Relaxed surfaces of ZnMn3Al8O16 (P-4m2)

Miller indices refer to the conventional cell with roughly a = 5.8 Å, c = 8.2 Å. A slab's termination, or an adsorbate's site, needn't be the most stable one. Unless it was free, the lattice is the bulk crystal's, which may come from another functional.

A (211) slab (40 Al, 15 Mn, 80 O and 5 Zn atoms, net moment 25 μB), relaxed in r2SCAN+U with the first 52 atoms held:
140
Lattice="10.0161 0 0 -3.3434 11.0707 0 0 0 26.6252" pbc="T T F"
O 9.074 1.423 11.081
O 8.344 3.825 11.079
O 7.399 6.957 11.075
O 6.679 9.362 11.078
Al -0.01 3.027 11.568
Al -1.665 8.543 11.58
O 6.899 2.08 12.147
O 1.658 2.222 12.061
O 0.918 4.645 12.082
O 0.01 7.709 12.09
O -0.712 10.138 12.07
O 5.227 7.61 12.151
O 5.968 4.805 12.401
O 4.254 10.349 12.358
Mn 5.017 1.504 12.5
Mn 3.331 7.048 12.495
Al 8.335 1.011 12.802
Al 2.495 3.782 12.808
Al 7.525 3.766 12.812
Al 6.691 6.539 12.806
Al 0.846 9.3 12.809
Al 5.831 9.31 12.796
Mn 1.672 0.502 13.114
Zn 0 6.037 13.114
O 9.074 2.731 13.217
O 7.399 8.271 13.221
O 4.063 2.931 13.54
O 3.343 5.336 13.543
O 8.171 5.471 13.461
O 2.394 8.468 13.546
O 1.665 10.869 13.544
O 6.438 11.009 13.459
Al 5.015 4.516 14.045
Al 3.326 10.071 14.033
O 7.597 0.619 14.547
O 5.968 6.112 14.535
O 4.994 9.267 14.526
O 1.891 3.584 14.616
O 6.69 3.683 14.555
O 0.219 9.125 14.612
O 0.918 6.323 14.823
O 2.632 0.779 14.866
Mn -0.005 3.022 14.96
Mn -1.663 8.549 14.965
Al 3.355 2.513 15.271
Al 2.495 5.284 15.261
Al 7.525 5.273 15.274
Al 1.656 8.056 15.267
Al 0.846 10.811 15.277
Al 5.831 10.827 15.273
Zn 6.68 2.011 15.579
Mn 5.008 7.546 15.579
O -0.063 7.549 7.013
O 1.398 1.855 7.089
O 5.136 4.569 7.299
O 3.415 10.085 7.296
Mn 3.264 3.997 7.437
Mn 1.528 9.465 7.381
O 5.976 1.808 7.49
O 4.276 7.349 7.504
Al 7.339 0.628 7.974
Al 6.523 3.533 7.98
Al 5.677 6.201 7.985
Al 4.805 9.073 7.991
Al 2.518 1.037 8.095
Al 0.914 6.612 8.075
Mn -1.615 8.068 8.114
Zn 0.031 2.473 8.213
O 7.26 5.234 8.191
O 5.562 10.743 8.192
O 2.26 5.47 8.404
O 0.568 10.992 8.396
O 8.173 2.42 8.467
O 6.462 7.976 8.469
O 3.442 2.445 8.719
O 1.802 8.001 8.768
Al 5.038 1.523 9.115
Al 3.372 7.09 9.152
O 0.155 6.157 9.648
O 1.831 0.602 9.704
O 6.63 0.656 9.685
O 5.983 3.086 9.685
O 4.962 6.241 9.685
O 4.282 8.667 9.725
O 0.894 3.299 9.852
Mn 8.237 5.482 9.947
O -0.738 8.824 9.873
Mn 6.553 11.013 9.937
Al 1.593 5.011 10.345
Al 2.504 2.294 10.42
Al 7.528 2.252 10.391
Al 0.855 7.83 10.433
Al 5.849 7.813 10.396
Al -0.045 10.538 10.351
O 4.05 1.161 10.708
Mn 4.987 4.507 10.728
O 2.371 6.679 10.721
Zn 3.31 10.058 10.725
O 3.072 3.979 10.964
O 1.462 9.513 10.982
O 4.08 4.23 15.691
O 2.407 9.757 15.69
O 4.822 1.441 15.837
O 3.091 6.974 15.844
O 0.04 1.29 15.908
O -0.936 4.454 15.905
O -1.653 6.828 15.928
O -2.614 9.98 15.909
Al -0.08 6.052 16.545
Al 1.607 0.525 16.554
O 1.595 5.222 16.973
O 0.936 7.654 17.037
O 5.219 10.616 17.05
O -0.048 10.725 16.99
O 2.657 2.094 17.053
O 6.899 5.06 17.054
O 7.477 2.416 17.299
O 5.769 8.001 17.384
Al 4.241 1.192 17.612
Al 8.449 4.003 17.572
Mn 5.087 4.315 17.625
Al 2.526 6.739 17.616
Al 6.766 9.557 17.592
Mn 3.415 9.828 17.623
Zn -0.239 8.988 17.786
Al 9.195 1.163 18.042
Mn 1.578 3.506 18.054
Al 7.528 6.675 18.077
O 0.723 0.148 18.153
O -0.264 2.918 18.217
O -0.947 5.669 18.16
O -1.947 8.446 18.237
O 5.554 0.184 18.274
O 3.827 5.704 18.296
O 5.028 2.533 18.562
O 3.322 8.055 18.576
Al 6.576 1.577 18.684
Al 4.87 7.099 18.716
O 8.032 1.001 19.368
O 6.328 6.476 19.364

A (103) slab (40 Al, 15 Mn, 80 O and 5 Zn atoms, net moment 25 μB), relaxed in r2SCAN+U with the first 51 atoms held:
140
Lattice="5.7808 0 0 0 19.1745 0 0 0 26.6136" pbc="T T F"
Mn 0 8.724 11.034
Al 0 0.865 11.327
Al 1.438 5.675 11.346
Al 4.343 5.675 11.346
Al 2.89 10.472 11.348
Al 1.443 15.251 11.321
Al 4.337 15.251 11.321
Mn 2.89 2.62 11.643
Zn 0 12.207 11.643
O 0 4.474 11.748
O 2.89 14.068 11.749
O 2.89 4.604 12.007
O 0 14.14 11.974
O 1.638 9.213 12.072
O 4.143 9.213 12.072
O 1.258 18.802 12.076
O 4.523 18.802 12.076
Al 2.89 7.854 12.583
Al 0 17.438 12.554
O 1.251 16.064 13.046
O 4.53 16.064 13.046
O 0 1.521 13.141
O 1.607 6.499 13.093
O 4.174 6.499 13.093
O 2.89 11.105 13.147
O 0 11.233 13.345
O 2.89 1.639 13.406
Mn 0 3.496 13.5
Mn 2.89 13.076 13.485
Al 1.438 0.447 13.812
Al 4.343 0.447 13.812
Al 2.89 5.244 13.814
Al 1.443 10.022 13.787
Al 4.337 10.022 13.787
Al 0 14.811 13.793
Zn 0 6.979 14.109
Mn 2.89 16.566 14.109
O 2.89 8.84 14.215
O 0 18.42 14.214
O 0 8.911 14.44
O 1.638 3.985 14.538
O 4.143 3.985 14.538
O 1.258 13.574 14.542
O 4.523 13.574 14.542
O 2.89 18.55 14.473
Al 2.89 2.626 15.049
Al 0 12.21 15.02
O 1.251 10.836 15.512
O 4.53 10.836 15.512
O 1.607 1.271 15.559
O 4.174 1.271 15.559
O 1.544 0.154 7.164
O 1.419 9.689 7.243
Al 0.397 8.478 7.9
Al 2.513 18.115 7.884
O 4.81 7.276 8.045
O 3.91 16.945 8.136
O 2.91 2.395 8.324
O 1.433 7.082 8.321
O 1.472 16.742 8.337
O 5.755 2.481 8.445
O 0.029 11.932 8.366
Al 1.41 1.312 8.503
Mn 2.914 4.319 8.515
Al 1.546 10.885 8.543
O 2.96 12.082 8.477
Mn 5.759 13.862 8.55
Al 4.318 1.436 8.985
Al 0.073 6.131 9.005
Mn 3.132 7.883 9.003
Al 4.389 11.016 9.04
Al 2.829 15.774 9.029
Zn 5.584 17.453 9.028
O 3.012 0.118 9.211
O 5.595 9.612 9.234
O 5.724 0.184 9.528
O 1.286 4.805 9.623
O 4.547 4.882 9.567
O 2.917 9.84 9.575
O 1.618 14.418 9.603
O 4.125 14.486 9.561
Al 0.069 3.426 10.056
Al 2.83 13.034 10.074
O 1.238 2.114 10.694
O 4.54 2.147 10.68
O 1.641 11.753 10.747
O 4.17 11.758 10.725
O 0.01 6.74 10.77
O 2.878 16.351 10.79
O 2.914 6.877 10.944
O 5.756 16.46 10.9
Mn 2.884 18.378 10.963
O 2.874 5.85 15.633
O 0.015 15.438 15.665
O 0.079 5.961 15.838
Mn 2.913 7.825 15.882
O 2.847 15.565 15.928
Mn 5.776 17.418 15.88
Al 2.888 0.033 16.218
Al 1.469 4.74 16.25
Al 4.321 4.824 16.166
Al 0.01 9.595 16.206
Al 4.357 14.378 16.21
Al 1.427 14.32 16.258
Zn 0.017 1.662 16.605
Mn 2.872 11.219 16.658
O 2.898 3.576 16.75
O 5.761 13.155 16.769
O 5.725 3.649 16.935
O 1.267 8.31 16.923
O 4.565 8.344 16.896
O 2.909 13.292 16.929
O 1.634 17.927 16.947
O 4.13 17.948 16.926
Al 0.014 7.024 17.443
Al 2.902 16.628 17.515
O 4.461 5.776 17.821
O 4.231 15.325 17.974
O 2.877 0.707 18.151
O 1.241 5.479 18.163
O 0.032 10.221 18.153
O 1.656 15.136 18.193
O 5.745 0.712 18.323
O 2.937 10.162 18.38
Mn 3.422 2.573 18.493
Al 5.54 4.529 18.509
Mn 5.15 12.046 18.532
Al 4.303 8.941 18.617
Al 1.514 8.976 18.626
Al 3.077 14.069 18.569
Al 4.368 18.65 18.606
Al 1.404 18.685 18.608
Zn 0.046 15.91 18.853
O 0.015 7.935 19.107
O 2.888 17.625 19.124
Mn 2.973 5.966 19.197
O 2.902 7.938 19.3
O 0.006 17.704 19.323
O 4.384 3.879 19.602
O 3.931 13.073 19.617

A (210) slab (32 Al, 12 Mn, 64 O and 4 Zn atoms, net moment 20 μB), relaxed in r2SCAN+U with the first 42 atoms held:
112
Lattice="8.1796 0 0 0 12.9262 0 0 0 24.2283" pbc="T T F"
O 5.265 0.559 10.284
O 0.889 7.023 10.285
Al 7.172 0.645 10.456
Mn 6.143 3.878 10.458
Al 7.172 7.11 10.46
Zn 0 10.341 10.458
O 0.889 0.733 10.63
O 5.265 7.196 10.631
O 2.914 2.759 11.017
O 3.204 9.216 11.02
Al 1.007 2.587 11.103
Al 5.124 9.055 11.101
O 7.29 2.413 11.19
O 7.056 8.904 11.176
O 1.124 4.452 11.606
O 4.975 10.904 11.583
Al 3.055 10.984 11.744
Mn 4.09 1.293 11.75
Al 3.055 4.527 11.757
Mn 2.036 7.756 11.75
O 4.975 4.608 11.918
O 1.124 11.06 11.895
O 7.29 0.173 12.31
O 7.056 6.608 12.324
Al 5.124 6.457 12.4
Al 1.007 12.925 12.398
O 3.204 6.296 12.48
O 2.914 12.753 12.484
O 0.889 1.853 12.871
O 5.265 8.315 12.869
Al 7.172 1.94 13.045
Zn 0 5.17 13.043
Al 7.172 8.401 13.041
Mn 6.143 11.634 13.043
O 5.265 2.026 13.217
O 0.889 8.488 13.216
O 3.204 4.045 13.606
O 2.914 10.515 13.603
Al 5.124 3.884 13.686
Al 1.007 10.343 13.689
O 7.056 3.733 13.762
O 7.29 10.168 13.776
O 7.401 10.587 7.145
O 6.957 4.144 7.153
O 3.462 4.114 7.374
O 2.691 10.486 7.366
Al 5.164 4.288 7.476
Al 1.001 10.725 7.506
O 5.504 6.019 7.683
O 0.673 12.443 7.733
Mn 6.211 9.158 7.8
Zn 7.912 2.796 8.041
Al 7.262 5.823 7.966
O 0.886 5.969 8.017
Al 7.102 12.248 7.983
O 5.295 12.415 8.025
O 3.325 1.544 8.48
O 2.826 7.997 8.508
Al 5.069 1.241 8.622
O 7.008 1.197 8.576
Al 1.079 7.724 8.638
O 7.346 7.672 8.562
O 5.158 3.111 8.916
Al 3.067 3.287 8.909
Mn 2.115 0.082 8.975
Mn 4.024 6.51 8.95
O 1.015 9.607 9.009
Al 3.053 9.745 8.961
O 1.127 3.323 9.265
O 4.986 9.782 9.277
Al 1.083 5.187 9.726
Al 5.062 11.629 9.734
O 7.324 5.351 9.785
O 7.022 11.781 9.817
O 2.942 5.03 9.939
O 3.187 11.506 9.934
Al 3.03 5.773 14.237
Al 3.084 12.244 14.242
O 4.971 5.722 14.291
O 1.14 12.189 14.283
Mn 1.967 2.64 14.404
O 1.093 5.945 14.441
Mn 4.157 9.096 14.397
O 5.001 12.428 14.48
Al 5.13 1.314 15.036
O 7.048 1.488 15.012
Al 0.989 7.772 15.024
O 7.282 7.968 14.999
O 3.195 1.115 15.064
O 2.924 7.565 15.083
Al 7.179 3.334 15.52
Al 7.138 9.803 15.52
O 5.272 3.143 15.571
O 0.864 9.608 15.588
Zn 0.032 0.166 15.76
O 0.749 3.367 15.866
Mn 6.049 6.678 15.871
O 5.382 9.839 15.873
O 2.781 5.085 16.096
Al 0.842 5.164 16.104
O 3.312 11.557 16.118
Al 5.258 11.645 16.13
O 7.172 4.997 16.338
O 7.129 11.494 16.313
Al 3.129 0.34 16.677
Al 2.939 6.778 16.699
O 4.908 0.453 16.848
Mn 4.668 4.595 16.789
O 1.166 6.896 16.824
Mn 1.402 11.089 16.791
O 1.474 0.159 17.207
O 4.547 6.564 17.324
